Relaxed structures: P4/nmm TaMoN(001) on Fddd Sc2Se3(001)

9 cells of TaMoN(001) on 2 of Sc2Se3(001), with [210] along [110]; the film is strained by +2.0% and −3.8% in the plane and +0.9% along its normal. The learned potential PET-MAD placed the film on the substrate, for up to three pairs of terminations. DFT then relaxed up to 6 Å on each side of the interface, with the rest of the substrate held and the rest of the film rigid, and the same atoms of each slab alone.

The interface (36 Mo, 36 N, 32 Sc, 48 Se and 36 Ta atoms), relaxed in r2SCAN+rVV10:
188
Lattice="6.6451 0 0 -2.251 12.5427 0 0 0 50.4" pbc="T T F"
Se -0.151 4.615 6.549
Se 2.046 10.886 6.549
Se 2.344 1.654 6.551
Se 4.541 7.925 6.551
Sc 4.418 3.141 6.922
Sc -0.03 9.412 6.922
Sc 3.322 0.005 8.417
Sc 1.096 3.138 8.407
Sc -1.126 6.277 8.417
Sc 3.293 9.409 8.407
Se 5.552 1.521 8.557
Se 3.286 4.755 8.559
Se 1.104 7.792 8.557
Se -1.162 11.027 8.559
Se 2.226 1.606 10.367
Se -0.026 4.666 10.367
Se 4.423 7.877 10.367
Se 2.171 10.938 10.367
Sc 4.42 3.136 10.46
Sc -0.028 9.408 10.46
Se 5.53 1.603 12.339
Sc 1.099 3.136 12.315
Se 3.312 4.668 12.339
Se 1.082 7.875 12.339
Sc 3.295 9.407 12.315
Se -1.136 10.939 12.339
Sc 0 0 14.198
Se 2.2 1.583 14.225
Se -0.002 4.688 14.225
Sc 2.197 6.271 14.198
Se 4.396 7.855 14.225
Se 2.195 10.959 14.225
Sc 4.421 3.136 14.252
Sc -0.027 9.407 14.252
Se 5.566 1.554 16.112
Sc 1.099 3.136 16.136
Se 3.276 4.718 16.112
Se 1.118 7.825 16.112
Sc 3.295 9.407 16.136
Se -1.172 10.989 16.112
Sc 0 0 18.066
Se 2.178 1.582 18.09
Se 0.019 4.689 18.09
Sc 2.197 6.271 18.066
Se 4.375 7.853 18.09
Se 2.216 10.961 18.09
Sc 3.322 0 19.949
Sc -1.125 6.271 19.949
Se 5.544 1.552 19.976
Sc 1.099 3.136 20.003
Se 3.298 4.719 19.976
Se 1.096 7.824 19.976
Sc 3.295 9.407 20.003
Se -1.15 10.99 19.976
Sc 0 0 21.886
Se 2.213 1.532 21.863
Se -0.016 4.739 21.863
Sc 2.197 6.271 21.886
Se 4.41 7.804 21.863
Se 2.181 11.01 21.863
Sc 1.073 12.541 23.735
Se 5.53 1.55 23.784
Sc 5.517 6.268 23.786
Se -1.131 10.985 23.777
Se 3.315 4.752 23.871
Se 1.077 7.782 23.873
Se 2.176 10.91 25.641
Se 2.224 1.616 25.653
Sc 4.497 3.106 25.671
Sc -0.104 9.427 25.668
Sc -2.245 12.532 25.661
Se 0.016 4.712 25.799
Sc 2.198 6.268 25.79
Se 4.377 7.817 25.8
Sc 1.084 12.531 27.333
Se 5.564 1.478 27.543
Se -1.155 11.041 27.543
Se 3.479 4.614 27.597
Sc 5.52 6.259 27.587
Se 0.9 7.93 27.608
N 5.528 6.213 29.916
N 1.355 0.651 30.109
N 0.107 3.445 30.082
N 4.299 8.977 30.073
N 3.046 11.775 30.101
N 4.009 2.043 30.165
N 0.392 10.384 30.165
Ta 6.006 1.344 30.33
N 2.78 4.835 30.291
N 1.625 7.58 30.285
Ta -1.606 11.085 30.328
Ta 4.736 4.091 30.387
Ta -0.327 8.338 30.379
Ta 1.074 12.478 30.39
Ta 2.054 2.715 30.476
Ta 0.843 5.492 30.5
Ta 3.562 6.926 30.496
Ta 2.35 9.706 30.465
Mo 5.525 6.213 32.233
Mo 1.343 0.632 32.302
Mo 4.064 2.027 32.329
Mo 0.095 3.419 32.284
Mo 4.307 9.004 32.278
Mo 0.339 10.394 32.328
Mo 3.059 11.79 32.299
Mo 2.827 4.813 32.385
Mo 1.577 7.61 32.38
Mo 6.031 1.332 33.826
Mo 2.079 2.722 33.83
Mo 4.803 4.119 33.834
Mo 0.83 5.516 33.831
Mo 3.573 6.908 33.831
Mo -0.401 8.303 33.832
Mo 2.324 9.7 33.829
Mo -1.629 11.089 33.825
Mo 1.076 12.482 33.832
Ta 1.357 0.636 35.68
Ta 4.06 2.03 35.68
Ta 0.118 3.424 35.68
Ta 2.821 4.817 35.68
Ta 5.524 6.211 35.68
Ta 1.583 7.605 35.68
Ta 4.286 8.998 35.68
Ta 0.344 10.392 35.68
Ta 3.047 11.786 35.68
N 6.03 1.333 36.025
N 2.089 2.727 36.025
N 4.792 4.12 36.025
N 0.85 5.514 36.025
N 3.553 6.908 36.025
N -0.388 8.301 36.025
N 2.315 9.695 36.025
N -1.627 11.089 36.025
N 1.076 12.482 36.025
N 1.356 0.636 37.953
N 4.059 2.03 37.953
N 0.118 3.424 37.953
N 2.821 4.817 37.953
N 5.524 6.211 37.953
N 1.582 7.605 37.953
N 4.286 8.998 37.953
N 0.344 10.392 37.953
N 3.047 11.786 37.953
Ta 6.03 1.333 38.299
Ta 2.088 2.726 38.299
Ta 4.792 4.12 38.299
Ta 0.85 5.513 38.299
Ta 3.553 6.907 38.299
Ta -0.389 8.301 38.299
Ta 2.315 9.694 38.299
Ta -1.627 11.088 38.299
Ta 1.076 12.482 38.299
Mo 1.35 0.631 40.139
Mo 4.053 2.025 40.139
Mo 0.112 3.418 40.139
Mo 2.815 4.812 40.139
Mo 5.518 6.206 40.139
Mo 1.576 7.599 40.139
Mo 4.28 8.993 40.139
Mo 0.338 10.386 40.139
Mo 3.041 11.78 40.139
Mo 6.026 1.329 41.643
Mo 2.084 2.723 41.643
Mo 4.787 4.117 41.643
Mo 0.845 5.51 41.643
Mo 3.548 6.904 41.643
Mo -0.393 8.297 41.643
Mo 2.31 9.691 41.643
Mo -1.632 11.085 41.643
Mo 1.071 12.478 41.643
Ta 1.355 0.634 43.485
Ta 4.059 2.027 43.485
Ta 0.117 3.421 43.485
Ta 2.82 4.815 43.485
Ta 5.523 6.208 43.485
Ta 1.581 7.602 43.485
Ta 4.285 8.996 43.485
Ta 0.343 10.389 43.485
Ta 3.046 11.783 43.485
N 6.029 1.329 43.857
N 2.087 2.723 43.857
N 4.79 4.117 43.857
N 0.849 5.51 43.857
N 3.552 6.904 43.857
N -0.39 8.297 43.857
N 2.313 9.691 43.857
N -1.628 11.085 43.857
N 1.075 12.478 43.857

The strained slab of P4/nmm TaMoN(001) alone (36 Mo, 36 N and 36 Ta atoms), relaxed in r2SCAN+rVV10:
108
Lattice="6.6451 0 0 -2.251 12.5427 0 0 0 26.88" pbc="T T F"
N 1.361 0.632 6.543
N 4.064 2.026 6.543
N 0.122 3.42 6.543
N 2.825 4.813 6.543
N 5.528 6.207 6.543
N 1.587 7.601 6.543
N 4.29 8.994 6.543
N 0.348 10.388 6.543
N 3.051 11.781 6.543
Ta 6.035 1.329 6.936
Ta 2.093 2.723 6.936
Ta 4.796 4.117 6.936
Ta 0.854 5.51 6.936
Ta 3.558 6.904 6.936
Ta -0.384 8.298 6.936
Ta 2.319 9.691 6.936
Ta -1.623 11.085 6.936
Ta 1.081 12.479 6.936
Mo 1.36 0.632 8.757
Mo 4.064 2.026 8.757
Mo 0.122 3.419 8.757
Mo 2.825 4.813 8.757
Mo 5.528 6.207 8.757
Mo 1.586 7.6 8.757
Mo 4.29 8.994 8.757
Mo 0.348 10.387 8.757
Mo 3.051 11.781 8.757
Mo 6.034 1.329 10.284
Mo 2.092 2.723 10.284
Mo 4.796 4.116 10.284
Mo 0.854 5.51 10.284
Mo 3.557 6.903 10.284
Mo -0.385 8.297 10.284
Mo 2.319 9.691 10.284
Mo -1.623 11.084 10.284
Mo 1.08 12.478 10.284
Ta 1.36 0.632 12.131
Ta 4.063 2.026 12.131
Ta 0.122 3.42 12.131
Ta 2.825 4.813 12.131
Ta 5.528 6.207 12.131
Ta 1.586 7.6 12.131
Ta 4.29 8.994 12.131
Ta 0.348 10.388 12.131
Ta 3.051 11.781 12.131
N 6.034 1.329 12.476
N 2.092 2.723 12.476
N 4.795 4.116 12.476
N 0.854 5.51 12.476
N 3.557 6.903 12.476
N -0.385 8.297 12.476
N 2.318 9.691 12.476
N -1.623 11.084 12.476
N 1.08 12.478 12.476
N 1.36 0.632 14.404
N 4.063 2.026 14.404
N 0.121 3.419 14.404
N 2.825 4.813 14.404
N 5.528 6.207 14.404
N 1.586 7.6 14.404
N 4.289 8.994 14.404
N 0.347 10.388 14.404
N 3.051 11.781 14.404
Ta 6.034 1.328 14.75
Ta 2.092 2.722 14.75
Ta 4.795 4.115 14.75
Ta 0.853 5.509 14.75
Ta 3.557 6.903 14.75
Ta -0.385 8.296 14.75
Ta 2.318 9.69 14.75
Ta -1.624 11.084 14.75
Ta 1.079 12.477 14.75
Mo 1.354 0.627 16.59
Mo 4.057 2.021 16.59
Mo 0.115 3.414 16.59
Mo 2.818 4.808 16.59
Mo 5.522 6.201 16.59
Mo 1.58 7.595 16.59
Mo 4.283 8.989 16.59
Mo 0.341 10.382 16.59
Mo 3.045 11.776 16.59
Mo 6.029 1.325 18.095
Mo 2.087 2.719 18.095
Mo 4.79 4.112 18.095
Mo 0.849 5.506 18.095
Mo 3.552 6.899 18.095
Mo -0.39 8.293 18.095
Mo 2.313 9.687 18.095
Mo -1.628 11.08 18.095
Mo 1.075 12.474 18.095
Ta 1.359 0.629 19.936
Ta 4.062 2.023 19.936
Ta 0.12 3.417 19.936
Ta 2.824 4.81 19.936
Ta 5.527 6.204 19.936
Ta 1.585 7.598 19.936
Ta 4.288 8.991 19.936
Ta 0.346 10.385 19.936
Ta 3.05 11.779 19.936
N 6.033 1.325 20.308
N 2.091 2.719 20.308
N 4.794 4.112 20.308
N 0.852 5.506 20.308
N 3.556 6.9 20.308
N -0.386 8.293 20.308
N 2.317 9.687 20.308
N -1.625 11.081 20.308
N 1.079 12.474 20.308
